Relaxed surfaces of KMn5Ge3 (Cmcm)

Miller indices refer to the conventional cell with roughly a = 4.0 Å, b = 13.6 Å, c = 12.8 Å. A slab's termination, or an adsorbate's site, needn't be the most stable one. Unless it was free, the lattice is the bulk crystal's, which may come from another functional.

A (010) slab (12 Ge, 4 K and 20 Mn atoms), relaxed in r2SCAN:
36
Lattice="3.9945 0 0 0 12.8271 0 0 0 27.586" pbc="T T F"
Mn 1.997 7.321 7.892
Mn 1.997 11.92 7.892
K 1.997 3.207 8.121
Ge 0 0.554 8.694
Ge 0 5.86 8.694
Ge 1.997 9.62 9.03
Mn 0 8.242 9.734
Mn 0 10.999 9.734
Mn 1.997 0.037 10.417
Mn 1.997 6.377 10.418
Mn 0 1.85 11.018
Mn 0 4.563 11.017
Ge 1.997 3.207 11.9
Ge 0 6.966 12.016
Ge 0 12.275 12.016
K 1.997 9.62 12.69
Mn 1.997 0.812 13.033
Mn 1.997 5.602 13.033
Mn 0 7.226 14.553
Mn 0 12.015 14.553
K 0 3.207 14.896
Ge 1.997 0.552 15.57
Ge 1.997 5.862 15.57
Ge 0 9.621 15.686
Mn 1.997 8.264 16.568
Mn 1.997 10.977 16.569
Mn 0 6.45 17.169
Mn 0 12.791 17.168
Mn 1.997 1.828 17.852
Mn 1.997 4.585 17.852
Ge 0 3.207 18.556
Ge 1.997 6.967 18.892
Ge 1.997 12.274 18.892
K 0 9.62 19.465
Mn 0 0.907 19.694
Mn 0 5.506 19.694

A (113) slab (48 Ge, 16 K and 80 Mn atoms), relaxed in r2SCAN with the first 62 atoms held:
144
Lattice="14.1273 0 0 -3.3884 17.2238 0 0 0 26.9294" pbc="T T F"
Ge -2.41 13.599 11.358
Ge 4.654 13.599 11.358
Mn 0.259 5.012 11.722
Mn 7.323 5.012 11.722
Mn 2.443 12.216 11.723
Mn 9.507 12.216 11.723
K -1.231 10.484 11.821
K 5.833 10.484 11.821
Ge -1.281 7.126 12.014
Ge 5.783 7.126 12.014
Mn 0.028 13.911 12.043
Mn 7.091 13.911 12.043
Ge 2.697 5.659 12.107
Ge 9.761 5.659 12.107
Mn 2.546 15.005 12.06
Mn 9.609 15.005 12.06
Mn -2 16.098 12.077
Mn 5.064 16.098 12.077
K 2.647 2.301 12.3
K 9.711 2.301 12.3
Mn 6.037 0.57 12.398
Mn 13.101 0.57 12.398
Mn 1.157 7.773 12.399
Mn 8.221 7.773 12.399
Ge 0.438 16.41 12.763
Ge 7.502 16.41 12.763
Ge 6.293 3.019 13.1
Ge 13.357 3.019 13.1
Mn 4.907 5.145 13.442
Mn 11.971 5.145 13.442
Mn 3.675 7.671 13.487
Mn 10.739 7.671 13.487
Mn 2.443 10.197 13.531
Mn 9.507 10.197 13.531
Ge 1.057 12.323 13.873
Ge 8.121 12.323 13.873
Ge 3.524 16.157 14.211
Ge 10.588 16.157 14.211
Mn -0.87 7.569 14.575
Mn 6.193 7.569 14.575
Mn 1.314 14.773 14.576
Mn 8.377 14.773 14.576
K -2.36 13.041 14.674
K 4.704 13.041 14.674
Mn 4.805 0.338 14.914
Mn 11.868 0.338 14.914
Mn 0.259 1.431 14.931
Mn 7.323 1.431 14.931
Ge 4.654 9.683 14.867
Ge 11.717 9.683 14.867
Mn -1.102 16.469 14.896
Mn 5.962 16.469 14.896
Ge 1.568 8.216 14.96
Ge 8.631 8.216 14.96
K 1.518 4.858 15.153
K 8.581 4.858 15.153
Mn 4.907 3.127 15.251
Mn 11.971 3.127 15.251
Mn 0.028 10.33 15.252
Mn 7.091 10.33 15.252
Ge 2.697 1.743 15.616
Ge 9.761 1.743 15.616
Mn 4.781 4.843 7.853
Mn 11.844 4.843 7.853
Mn 5.938 2.252 8.209
Mn 13.002 2.252 8.209
Ge 3.751 7.018 8.33
Ge 10.814 7.018 8.33
Ge -1.409 11.121 8.42
Ge 5.655 11.121 8.42
K 0.083 7.9 8.516
K 7.147 7.9 8.516
Mn 3.743 9.518 8.842
Mn 10.807 9.518 8.842
Ge -0.077 4.566 9.083
Ge 6.986 4.566 9.083
Mn 1.376 2.503 9.319
Mn 8.44 2.503 9.319
Ge 3.783 3.001 9.267
Ge 10.846 3.001 9.267
Mn 0.985 11.327 9.261
Mn 8.049 11.327 9.261
Mn 3.663 12.266 9.348
Mn 10.727 12.266 9.348
K 0.284 16.848 9.27
K 7.347 16.848 9.27
Mn -0.902 13.364 9.353
Mn 6.162 13.364 9.353
Mn 2.324 5.202 9.505
Mn 9.388 5.202 9.505
Mn 3.711 15.147 9.529
Mn 10.775 15.147 9.529
Ge 1.539 13.802 9.815
Ge 8.603 13.802 9.815
Ge 0.098 0.398 9.978
Ge 7.162 0.398 9.978
Mn 4.809 5.245 10.522
Mn 11.872 5.245 10.522
Mn 6.003 2.664 10.675
Mn 13.067 2.664 10.675
Mn 3.533 7.648 10.744
Mn 10.597 7.648 10.744
Ge 2.194 9.783 10.935
Ge 9.258 9.783 10.935
Ge 5.11 5.573 16.056
Ge 12.173 5.573 16.056
Mn 3.793 7.724 16.262
Mn 10.857 7.724 16.262
Mn 2.563 10.166 16.358
Mn 9.627 10.166 16.358
Mn 1.394 12.752 16.463
Mn 8.458 12.752 16.463
Ge -0.013 14.976 16.804
Ge 7.051 14.976 16.804
Ge 5.794 1.519 17.153
Ge 12.857 1.519 17.153
Mn 3.593 0.17 17.44
Mn 10.656 0.17 17.44
Mn 5.066 10.104 17.421
Mn 12.13 10.104 17.421
Mn 1.175 1.954 17.613
Mn 8.238 1.954 17.613
Mn 3.672 3.085 17.62
Mn 10.735 3.085 17.62
Ge 3.622 12.279 17.611
Ge 10.686 12.279 17.611
Mn -0.713 4 17.696
Mn 6.351 4 17.696
Ge 0.407 10.721 17.804
Ge 7.471 10.721 17.804
Mn -1.001 12.848 17.822
Mn 6.062 12.848 17.822
K 3.498 15.613 17.77
K 10.562 15.613 17.77
Mn 3.529 5.842 18.145
Mn 10.593 5.842 18.145
K 0.182 7.427 18.485
K 7.246 7.427 18.485
Ge 1.666 4.197 18.557
Ge 8.729 4.197 18.557
Ge 3.572 8.376 18.659
Ge 10.636 8.376 18.659
Mn 2.542 10.563 19.047
Mn 9.606 10.563 19.047

A (001) slab (12 Ge, 4 K and 20 Mn atoms), relaxed in r2SCAN with the first 14 atoms held:
36
Lattice="3.9945 0 0 0 13.5508 0 0 0 27.032" pbc="T T F"
Mn 0 0 10.987
Mn 1.997 6.775 10.987
Ge 0 5.167 11.564
Ge 1.997 11.942 11.564
Mn 0 2.625 11.789
Mn 1.997 9.401 11.789
Mn 1.997 0.696 12.838
Mn 0 7.471 12.838
Ge 0 1.552 14.194
K 1.997 4.526 14.194
Ge 1.997 8.327 14.194
K 0 11.301 14.194
Mn 1.997 0.696 15.549
Mn 0 7.471 15.549
K 0 2.482 7.767
K 1.997 9.258 7.767
Ge 1.997 5.65 8.074
Ge 0 12.426 8.074
Mn 0 6.101 9.225
Mn 1.997 12.877 9.225
Mn 1.997 4.142 10.281
Mn 0 10.918 10.281
Ge 1.997 1.615 10.376
Ge 0 8.391 10.376
Mn 0 2.573 16.611
Mn 1.997 9.349 16.611
Ge 0 5.134 16.74
Ge 1.997 11.909 16.74
Mn 1.997 6.75 17.426
Mn 0 13.525 17.426
Ge 1.997 1.629 18.038
Ge 0 8.404 18.038
Mn 1.997 4.129 18.061
Mn 0 10.904 18.061
Mn 0 6.089 19.134
Mn 1.997 12.864 19.134

A (021) slab (48 Ge, 16 K and 80 Mn atoms), relaxed in r2SCAN with the first 52 atoms held:
144
Lattice="7.9891 0 0 0 29.0131 0 0 0 27.542" pbc="T T F"
Ge 1.997 6.067 11.392
Ge 5.992 6.067 11.392
Ge 0 20.573 11.392
Ge 3.995 20.573 11.392
Mn 1.997 8.694 11.566
Mn 5.992 8.694 11.566
Mn 0 23.201 11.566
Mn 3.995 23.201 11.566
Mn 0 6.865 12.782
Mn 3.995 6.865 12.782
Mn 1.997 21.372 12.782
Mn 5.992 21.372 12.782
Ge 0 2.266 12.959
Ge 3.995 2.266 12.959
Ge 1.997 16.772 12.959
Ge 5.992 16.772 12.959
Ge 0 9.439 13.11
Ge 3.995 9.439 13.11
Ge 1.997 23.946 13.11
Ge 5.992 23.946 13.11
Mn 1.997 0.571 13.213
Mn 5.992 0.571 13.213
Mn 0 15.077 13.213
Mn 3.995 15.077 13.213
K 1.997 12.064 13.771
K 5.992 12.064 13.771
K 0 26.57 13.771
K 3.995 26.57 13.771
Mn 1.997 8.178 14.262
Mn 5.992 8.178 14.262
Mn 0 22.684 14.262
Mn 3.995 22.684 14.262
K 1.997 4.291 14.754
K 5.992 4.291 14.754
K 0 18.798 14.754
K 3.995 18.798 14.754
Mn 0 1.278 15.311
Mn 3.995 1.278 15.311
Mn 1.997 15.784 15.311
Mn 5.992 15.784 15.311
Ge 0 6.916 15.415
Ge 3.995 6.916 15.415
Ge 1.997 21.422 15.415
Ge 5.992 21.422 15.415
Ge 0 14.089 15.566
Ge 3.995 14.089 15.566
Ge 1.997 28.596 15.566
Ge 5.992 28.596 15.566
Mn 0 9.49 15.742
Mn 3.995 9.49 15.742
Mn 1.997 23.996 15.742
Mn 5.992 23.996 15.742
K 1.997 0.633 7.84
K 0.001 15.14 7.84
Mn 0 11.478 8.345
Mn 1.997 25.985 8.345
Mn 3.994 11.646 8.53
Mn 5.992 26.152 8.529
K 3.995 7.451 8.847
K 5.991 21.957 8.847
K -0.001 7.451 8.862
K 1.998 21.958 8.862
Mn 1.997 4.379 9.428
Mn 5.992 4.365 9.45
Ge 2.02 10.093 9.364
Ge 5.969 10.093 9.364
Mn 0 18.886 9.428
Mn 3.994 18.871 9.45
Ge 4.017 24.6 9.364
Ge 7.966 24.6 9.364
Ge 0.008 2.761 9.496
Ge 3.987 2.763 9.492
Ge 1.989 17.268 9.496
Ge 5.999 17.269 9.492
Mn 1.876 12.554 9.885
Mn 6.112 12.552 9.888
Mn 0.121 27.06 9.885
Mn 3.874 27.058 9.888
Ge 3.994 13.57 10.648
Ge 5.992 28.076 10.648
Mn 0.022 0.571 10.977
Mn 3.972 0.572 10.973
Mn 0 10.769 10.964
Mn 3.994 10.783 11.015
Mn 1.975 15.077 10.977
Mn 6.014 15.078 10.973
Mn 1.997 25.275 10.964
Mn 5.992 25.29 11.015
Mn 5.991 2.4 11.235
Ge 0 13.447 11.247
Mn 3.995 16.907 11.235
Ge 1.997 27.954 11.247
Mn 1.998 2.484 11.291
Mn -0.001 16.991 11.291
Mn 4 4.454 11.501
Mn 7.983 4.452 11.503
Mn 2.003 18.959 11.503
Mn 5.986 18.96 11.501
Mn 1.977 7.653 16.979
Mn 6.014 7.711 16.974
Ge 5.991 10.395 17.014
Mn 0.066 11.901 17.011
Mn 3.927 11.896 17.027
Mn 0.021 22.159 16.979
Mn 3.972 22.217 16.974
Ge 3.995 24.902 17.014
Mn 1.931 26.407 17.01
Mn 6.06 26.403 17.026
Ge 1.995 10.238 17.098
Ge 0.002 24.745 17.098
Mn 5.99 13.75 17.181
Mn 3.996 28.256 17.18
Ge 3.995 2.987 17.274
Ge 5.991 17.493 17.274
Mn 2.002 14.082 17.362
Mn 7.984 28.59 17.363
Ge 7.985 2.624 17.503
Mn 0.003 5.376 17.483
Ge 2.001 17.131 17.502
Mn 1.994 19.883 17.483
Mn 5.834 1.241 17.606
Mn 2.149 1.258 17.581
Mn 4.152 15.748 17.606
Mn 7.838 15.765 17.581
Mn 3.994 5.607 17.701
Mn 5.992 20.113 17.7
Mn 1.98 3.79 18.56
Mn 6.008 3.799 18.553
Mn 0.018 18.297 18.561
Mn 3.979 18.305 18.553
Ge 1.825 6.225 19.01
Ge 6.165 6.243 18.987
Mn 1.965 11.974 19.021
Ge 4.036 13.57 19.04
Ge 7.954 13.623 19.018
Ge 0.172 20.731 19.009
Ge 3.821 20.749 18.987
Mn 0.032 26.481 19.02
Ge 2.032 28.13 19.018
Ge 5.95 28.077 19.04
Mn 6.037 11.911 19.1
Mn 3.949 26.417 19.1
K 3.981 8.75 19.8
K 6.006 23.256 19.8

A (001) slab (12 Ge, 4 K and 20 Mn atoms, net moment 4.3 μB), relaxed in r2SCAN:
36
Lattice="3.9945 0 0 0 13.5508 0 0 0 28.3871" pbc="T T F"
K 0 2.681 7.795
Ge 1.997 5.631 8.151
Mn 1.997 12.797 9.233
Mn 0 5.998 9.311
Ge 1.997 1.6 10.337
Ge 0 8.334 10.326
Mn 0 10.844 10.302
Mn 1.997 4.119 10.365
Mn 0 13.497 10.897
Mn 1.997 6.733 10.959
Ge 1.997 11.866 11.621
Ge 0 5.133 11.699
Mn 0 2.564 11.783
Mn 1.997 9.31 11.79
Mn 1.997 0.658 12.791
Mn 0 7.46 12.838
Ge 0 1.503 14.17
K 1.997 4.459 14.208
Ge 1.997 8.278 14.217
K 0 11.234 14.179
Mn 1.997 0.684 15.55
Mn 0 7.434 15.596
Mn 0 2.534 16.597
Mn 1.997 9.34 16.604
Ge 1.997 11.908 16.688
Ge 0 5.091 16.767
Mn 0 13.508 17.428
Mn 1.997 6.722 17.49
Mn 0 10.894 18.022
Ge 1.997 1.559 18.061
Mn 1.997 4.069 18.085
Ge 0 8.376 18.05
Mn 1.997 12.774 19.076
Mn 0 6.021 19.154
Ge 0 12.407 20.236
K 1.997 9.456 20.592

A (113) slab (48 Ge, 16 K and 80 Mn atoms), relaxed in r2SCAN with the first 62 atoms held:
144
Lattice="14.1273 0 0 -3.3884 17.2238 0 0 0 26.9738" pbc="T T F"
Ge -1.281 11.042 11.358
Ge 5.783 11.042 11.358
Mn 1.389 2.455 11.722
Mn 8.452 2.455 11.722
Mn 3.573 9.659 11.723
Mn 10.636 9.659 11.723
K -0.101 7.927 11.821
K 6.962 7.927 11.821
Ge -0.151 4.569 12.014
Ge 6.912 4.569 12.014
Mn 1.157 11.354 12.043
Mn 8.221 11.354 12.043
Ge 3.826 3.102 12.107
Ge 10.89 3.102 12.107
Mn 3.675 12.447 12.06
Mn 10.739 12.447 12.06
Mn -0.87 13.541 12.077
Mn 6.193 13.541 12.077
K 0.388 16.968 12.3
K 7.452 16.968 12.3
Mn 2.287 5.216 12.399
Mn 9.35 5.216 12.399
Mn 3.778 15.236 12.398
Mn 10.842 15.236 12.398
Ge 1.568 13.853 12.763
Ge 8.631 13.853 12.763
Ge 0.359 0.462 13.1
Ge 7.423 0.462 13.1
Mn 6.037 2.588 13.442
Mn 13.101 2.588 13.442
Mn 4.805 5.114 13.487
Mn 11.868 5.114 13.487
Mn 3.573 7.64 13.531
Mn 10.636 7.64 13.531
Ge 2.187 9.766 13.873
Ge 9.25 9.766 13.873
Ge -2.41 13.599 14.211
Ge 4.654 13.599 14.211
Mn 0.259 5.012 14.575
Mn 7.323 5.012 14.575
Mn 2.443 12.216 14.576
Mn 9.507 12.216 14.576
K -1.231 10.484 14.674
K 5.833 10.484 14.674
Ge -1.281 7.126 14.867
Ge 5.783 7.126 14.867
Mn 0.028 13.911 14.896
Mn 7.091 13.911 14.896
Mn 2.546 15.005 14.914
Mn 9.609 15.005 14.914
Mn -2 16.098 14.931
Mn 5.064 16.098 14.931
Ge 2.697 5.659 14.96
Ge 9.761 5.659 14.96
K 2.647 2.301 15.153
K 9.711 2.301 15.153
Mn 6.037 0.57 15.251
Mn 13.101 0.57 15.251
Mn 1.157 7.773 15.252
Mn 8.221 7.773 15.252
Ge 0.438 16.41 15.616
Ge 7.502 16.41 15.616
Mn 5.955 2.233 7.924
Mn 12.949 2.278 7.858
Mn 10.72 16.923 8.206
Ge 4.904 4.409 8.317
Ge 11.997 4.475 8.34
Ge -0.274 8.582 8.427
Ge 6.816 8.57 8.413
K 1.226 5.349 8.514
K 8.303 5.354 8.504
Mn 4.95 6.936 8.825
Mn 11.934 6.986 8.863
Ge 1.042 2.004 9.078
Ge 11.915 0.423 9.219
Ge 8.083 2.065 9.174
K 1.627 14.396 9.178
Mn 6.063 17.128 9.155
Mn -0.857 17.188 9.238
Mn 2.115 8.78 9.274
Mn 9.201 8.775 9.268
Mn 11.865 9.738 9.337
K 8.473 14.292 9.29
Ge 4.922 0.507 9.39
Mn 4.806 9.68 9.359
Mn 0.237 10.834 9.353
Mn 7.301 10.806 9.363
Mn 10.498 2.64 9.512
Mn 3.439 2.661 9.546
Mn -2.212 12.62 9.544
Mn 4.877 12.59 9.529
Ge 2.68 11.255 9.82
Ge 9.741 11.258 9.817
Ge -2.123 15.097 9.97
Ge 5.076 15.005 10.179
Mn 7.116 0.038 10.539
Mn 12.991 2.674 10.52
Mn 5.931 2.63 10.62
Mn 0.055 0.106 10.666
Mn 4.687 5.064 10.714
Mn 11.733 5.08 10.741
Ge 3.371 7.215 10.915
Ge 10.385 7.214 10.946
Ge 6.288 3.014 16.028
Ge 13.302 3.013 16.059
Mn 4.94 5.148 16.233
Mn 11.986 5.164 16.259
Mn 2.491 10.123 16.308
Mn 10.742 7.598 16.354
Mn 9.557 10.191 16.435
Mn 3.682 7.555 16.454
Ge 8.209 12.448 16.795
Ge 1.28 12.356 17.003
Ge 3.543 16.195 17.157
Ge 10.605 16.198 17.153
Mn -0.893 7.567 17.428
Mn 1.369 14.833 17.431
Mn 8.408 14.863 17.446
Mn 6.175 7.588 17.462
Mn 4.809 0.491 17.636
Mn 11.868 0.548 17.615
Ge 11.751 9.722 17.584
Mn -1.079 16.618 17.621
Mn 5.984 16.646 17.611
Mn 0.431 1.449 17.7
Mn 7.473 1.453 17.706
Mn 0.014 10.264 17.736
K 4.812 13.16 17.684
Ge 8.59 8.164 17.8
Ge 4.758 9.805 17.755
Mn 7.222 10.324 17.819
K -2.47 13.056 17.796
Ge 1.504 8.225 17.896
Mn 4.739 3.244 18.112
Mn 11.724 3.293 18.149
Ge 2.82 1.646 18.547
K 1.32 4.88 18.46
K 8.37 4.875 18.47
Ge 9.857 1.658 18.561
Ge 4.677 5.754 18.634
Ge 11.769 5.82 18.657
Mn 2.565 10.53 18.768
Mn 10.718 7.996 19.05
Mn 3.724 7.951 19.116

A (132) slab (48 Ge, 16 K and 80 Mn atoms), relaxed in r2SCAN with the first 60 atoms held:
144
Lattice="15.1116 0 0 6.3354 16.9439 0 0 0 26.1685" pbc="T T F"
Ge 14.621 6.888 11.094
Ge 17.789 15.36 11.094
Ge 3.778 6.66 11.304
Ge 6.946 15.132 11.304
Mn 16.683 5.387 11.573
Ge 8.046 6.522 11.582
Mn 19.851 13.859 11.573
Ge 11.214 14.994 11.582
K 1.666 1.584 11.734
Mn 6.5 4.401 11.728
Mn 14.056 4.401 11.728
K 11.334 7.218 11.723
K 4.834 10.056 11.734
Mn 9.668 12.873 11.728
Mn 17.223 12.873 11.728
K 14.501 15.69 11.723
Ge 4.954 2.28 11.874
Mn 11.428 3.414 11.884
Ge 8.121 10.752 11.874
Mn 14.596 11.886 11.884
Ge 9.222 2.142 12.153
Ge 12.39 10.614 12.153
Ge 13.49 1.913 12.363
Ge 16.658 10.385 12.363
Mn 11.263 0.52 12.525
Mn 14.43 8.992 12.525
Mn 3.872 4.527 12.719
Mn 7.04 12.999 12.719
Mn 5.819 6.755 12.965
Mn 8.986 15.227 12.965
Mn 5.069 0.011 13.203
Mn 8.237 8.483 13.203
Mn 7.016 2.239 13.449
Mn 10.183 10.711 13.449
Mn 14.737 6.246 13.644
Mn 17.905 14.718 13.644
Ge 12.51 4.853 13.806
Ge 15.677 13.325 13.806
Ge 16.778 4.624 14.016
Ge 19.945 13.096 14.016
Mn 14.571 3.352 14.285
Ge 5.934 4.486 14.294
Mn 17.739 11.824 14.285
Ge 9.102 12.958 14.294
Mn 4.388 2.365 14.44
Mn 11.944 2.365 14.44
K 9.222 5.182 14.435
K 17.834 8.02 14.445
Mn 7.556 10.837 14.44
Mn 15.112 10.837 14.44
K 12.39 13.654 14.435
K 21.001 16.492 14.445
Ge 2.842 0.244 14.586
Mn 9.316 1.379 14.595
Ge 6.01 8.716 14.586
Mn 12.484 9.851 14.595
Ge 7.11 0.106 14.864
Ge 10.278 8.578 14.864
Ge 14.546 8.35 15.074
Ge 17.714 16.822 15.074
Mn 9.239 4.173 8.089
Mn 12.407 12.645 8.089
Ge 13.582 0.32 8.356
Mn 0.68 1.622 8.449
Mn 10.919 6.272 8.39
Ge 16.75 8.792 8.356
Mn 3.848 10.093 8.449
Mn 14.087 14.744 8.39
Ge 2.826 0.229 8.78
K 10.288 0.747 8.8
K 3.83 3.567 8.762
Ge 5.994 8.701 8.78
K 13.456 9.219 8.8
K 6.998 12.039 8.762
Ge 6.786 0.069 8.884
Ge 9.954 8.541 8.884
Mn 16.198 6.404 9.004
Mn 8.33 6.591 8.957
Mn 3.724 7.497 8.963
Mn 19.366 14.876 9.004
Mn 11.498 15.063 8.957
Mn 6.892 15.969 8.963
Ge 6.976 4.371 9.153
Ge 10.143 12.843 9.153
Ge 11.433 3.997 9.33
Mn 13.532 5.42 9.269
Ge 14.6 12.469 9.33
Mn 16.699 13.892 9.269
Ge 15.615 3.94 9.578
Ge 18.783 12.412 9.578
Mn 13.459 2.456 9.748
Mn 16.627 10.928 9.748
Mn 5.945 6.585 10.058
Mn 9.113 15.057 10.058
Mn 4.798 0.322 10.349
Mn 7.966 8.794 10.349
Mn 7.177 2.068 10.405
Mn 10.345 10.54 10.405
Mn 9.155 4.304 10.727
Mn 12.323 12.776 10.727
Mn 16.851 8.277 10.93
Mn 20.019 16.749 10.93
Mn 12.316 6.961 15.238
Mn 15.484 15.433 15.238
Mn 1.733 2.462 15.442
Mn 4.901 10.934 15.442
Mn 3.711 4.698 15.763
Mn 6.09 6.444 15.819
Mn 6.878 13.17 15.763
Mn 9.257 14.916 15.819
Mn 4.942 0.181 16.111
Mn 8.11 8.653 16.111
Mn 12.54 4.31 16.42
Mn 15.708 12.782 16.42
Ge 10.384 2.826 16.59
Ge 13.552 11.298 16.59
Ge 14.567 2.77 16.838
Ge 17.735 11.242 16.838
Mn 12.468 1.346 16.9
Mn 15.636 9.818 16.9
Ge 3.912 2.395 17.015
Ge 7.08 10.867 17.015
Mn 2.558 0.175 17.212
Mn 9.801 0.363 17.165
Mn 10.332 7.742 17.206
Mn 5.726 8.647 17.212
Mn 12.969 8.835 17.165
Mn 13.499 16.213 17.206
Ge 4.102 6.698 17.285
Ge 7.269 15.169 17.285
K 7.058 3.199 17.406
K 15.712 6.019 17.369
Ge 8.062 6.537 17.389
K 10.226 11.671 17.406
K 18.879 14.491 17.369
Ge 11.229 15.009 17.389
Mn 10.208 5.145 17.719
Mn 13.375 13.617 17.719
Mn 15.08 0.494 17.779
Ge 12.417 6.446 17.813
Mn 18.248 8.966 17.779
Ge 15.585 14.918 17.813
Mn 1.649 2.593 18.08
Mn 4.817 11.065 18.08

A (100) slab (36 Ge, 12 K and 60 Mn atoms), relaxed in r2SCAN with the first 36 atoms held:
108
Lattice="12.8271 0 0 0 13.5508 0 0 0 25.5464" pbc="T T F"
Mn 0 0 11.775
Mn 6.414 0 11.775
Ge 3.207 1.552 11.775
K 9.62 2.25 11.775
Mn 0.803 2.625 11.775
Mn 5.611 2.625 11.775
Ge 0.578 5.167 11.775
Ge 5.836 5.167 11.775
Mn 8.265 6.08 11.775
Mn 10.975 6.08 11.775
Mn 1.852 7.471 11.775
Mn 4.562 7.471 11.775
Ge 6.991 8.384 11.775
Ge 12.25 8.384 11.775
Mn 7.216 10.926 11.775
Mn 12.025 10.926 11.775
K 3.207 11.301 11.775
Ge 9.62 11.999 11.775
Mn 1.852 0.696 13.772
Mn 4.562 0.696 13.772
Ge 6.991 1.609 13.772
Ge 12.25 1.609 13.772
Mn 7.216 4.15 13.772
Mn 12.025 4.15 13.772
K 3.207 4.526 13.772
Ge 9.62 5.223 13.772
Mn 0 6.775 13.772
Mn 6.414 6.775 13.772
Ge 3.207 8.327 13.772
K 9.62 9.025 13.772
Mn 0.803 9.401 13.772
Mn 5.611 9.401 13.772
Ge 0.578 11.942 13.772
Ge 5.836 11.942 13.772
Mn 8.265 12.855 13.772
Mn 10.975 12.855 13.772
K 9.619 2.285 7.539
K 3.208 11.266 7.539
Ge 3.206 1.329 7.689
Ge 9.621 12.221 7.689
Ge 0.55 5.149 7.84
Ge 5.866 5.148 7.839
Ge 6.961 8.403 7.839
Ge 12.277 8.402 7.84
Mn 0 0 7.943
Mn 6.414 0 7.944
Mn 8.183 6.221 7.895
Mn 11.058 6.218 7.893
Mn 1.769 7.332 7.893
Mn 4.644 7.33 7.895
Mn 1.051 2.687 8.028
Mn 5.361 2.686 8.029
Mn 7.466 10.864 8.029
Mn 11.776 10.864 8.028
Ge 9.621 5.144 9.712
Ge 3.206 8.407 9.712
Mn 1.855 0.682 9.771
Mn 4.558 0.682 9.77
Ge 7.027 1.663 9.788
Ge 12.214 1.663 9.787
Mn 7.235 4.159 9.8
Mn 12.007 4.158 9.8
K 3.207 4.592 9.827
K 9.62 8.959 9.827
Mn 0.82 9.392 9.8
Mn 5.593 9.392 9.8
Ge 0.613 11.888 9.787
Ge 5.8 11.888 9.788
Mn 8.269 12.868 9.77
Mn 10.972 12.869 9.771
Mn 0 6.775 9.852
Mn 6.414 6.775 9.852
Mn 0 0 15.695
Mn 6.414 0 15.694
K 9.62 2.184 15.719
Mn 0.821 2.617 15.747
Mn 5.594 2.617 15.747
Mn 7.233 10.934 15.747
Mn 12.006 10.934 15.747
K 3.207 11.367 15.719
Ge 3.207 1.631 15.834
Ge 0.613 5.113 15.758
Ge 5.801 5.113 15.759
Mn 8.268 6.093 15.776
Mn 10.972 6.093 15.776
Mn 1.855 7.458 15.776
Mn 4.559 7.457 15.776
Ge 7.026 8.438 15.759
Ge 12.214 8.438 15.758
Ge 9.62 11.92 15.834
Mn 7.465 4.089 17.518
Mn 11.775 4.089 17.517
Mn 1.052 9.462 17.517
Mn 5.362 9.462 17.518
Mn 0 6.775 17.602
Mn 6.414 6.775 17.603
Mn 1.769 0.554 17.652
Mn 4.645 0.557 17.653
Ge 6.964 1.626 17.707
Ge 12.279 1.628 17.707
Ge 0.548 11.923 17.707
Ge 5.863 11.925 17.707
Mn 8.182 12.994 17.653
Mn 11.058 12.996 17.652
Ge 9.62 5.446 17.857
Ge 3.208 8.105 17.857
K 3.206 4.491 18.007
K 9.621 9.06 18.007

A (023) slab (36 Ge, 12 K and 60 Mn atoms), relaxed in r2SCAN with the first 42 atoms held:
108
Lattice="3.9945 0 0 0 48.0704 0 0 0 26.5591" pbc="T T F"
Ge 1.997 6.129 11.396
Ge 0 30.164 11.396
Mn 0 0 11.472
Ge 0 17.906 11.547
Mn 1.997 24.035 11.472
Ge 1.997 41.942 11.547
Ge 0 22.367 11.842
Ge 1.997 46.402 11.842
Ge 0 10.205 11.933
Ge 1.997 34.24 11.933
Mn 0 7.576 12.085
Mn 1.997 31.611 12.085
Mn 1.997 11.801 12.557
Mn 0 35.836 12.557
K 0 3.614 12.983
Mn 0 20.097 13.008
K 1.997 27.649 12.983
Mn 1.997 44.132 13.008
Mn 1.997 17.906 13.15
Mn 0 41.941 13.15
Mn 1.997 9.153 13.28
Mn 0 33.188 13.28
Mn 1.997 0.4 13.409
Mn 0 24.435 13.409
K 0 14.692 13.576
Mn 1.997 22.243 13.551
K 1.997 38.727 13.576
Mn 0 46.279 13.551
Mn 1.997 6.504 14.002
Mn 0 30.539 14.002
Mn 0 10.729 14.474
Mn 1.997 34.764 14.474
Ge 0 8.1 14.626
Ge 1.997 32.136 14.626
Ge 1.997 19.974 14.717
Ge 0 44.009 14.717
Ge 0 0.399 15.012
Ge 1.997 24.434 15.012
Mn 0 18.305 15.088
Mn 1.997 42.341 15.088
Ge 1.997 12.177 15.163
Ge 0 36.212 15.163
Ge 0 12.35 7.877
Ge 1.997 36.385 7.877
Ge 1.997 15.842 8.214
Ge 0 39.878 8.214
Ge 0 3.981 8.32
Ge 1.997 28.016 8.32
Mn 1.997 13.307 8.628
Mn 0 37.343 8.628
Mn 0 17.33 9.004
Mn 1.997 41.365 9.004
K 1.997 9.457 9.22
K 0 33.493 9.22
Mn 0 1.822 9.486
Mn 1.997 25.857 9.486
Mn 0 14.772 9.62
Mn 0 23.728 9.633
Mn 1.997 38.807 9.62
Mn 1.997 47.763 9.633
Mn 1.997 3.953 9.852
Mn 0 5.865 9.927
Mn 0 27.988 9.852
Mn 1.997 29.9 9.927
K 1.997 20.37 9.984
K 0 44.406 9.984
Mn 0 12.3 10.563
Mn 1.997 36.335 10.563
Mn 1.997 16.474 10.806
Mn 0 40.509 10.806
Ge 1.997 13.896 11.099
Ge 0 37.931 11.099
Ge 1.997 1.74 11.159
Ge 0 25.775 11.159
Ge 1.997 16.577 15.37
Ge 0 40.612 15.37
Ge 1.997 4.424 15.473
Ge 0 28.459 15.473
Mn 1.997 1.837 15.749
Mn 0 25.872 15.749
Mn 0 6.021 16.025
Mn 1.997 30.056 16.025
Mn 1.997 14.379 16.608
K 0 21.968 16.571
Mn 0 38.414 16.608
K 1.997 46.004 16.571
Mn 0 12.246 16.691
Mn 1.997 36.281 16.691
Mn 0 3.525 16.935
Mn 1.997 18.59 16.916
Mn 1.997 27.56 16.935
Mn 0 42.625 16.916
Mn 0 16.389 17.05
Mn 1.997 40.425 17.05
K 1.997 8.847 17.403
K 0 32.882 17.403
Mn 0 0.967 17.553
Mn 1.997 25.002 17.553
Mn 1.997 4.976 17.942
Mn 0 29.011 17.942
Ge 1.997 2.448 18.344
Ge 0 14.203 18.306
Ge 0 26.483 18.344
Ge 1.997 38.239 18.306
Mn 1.997 12.463 18.473
Mn 0 36.499 18.473
Ge 0 5.901 18.712
Ge 1.997 29.936 18.712
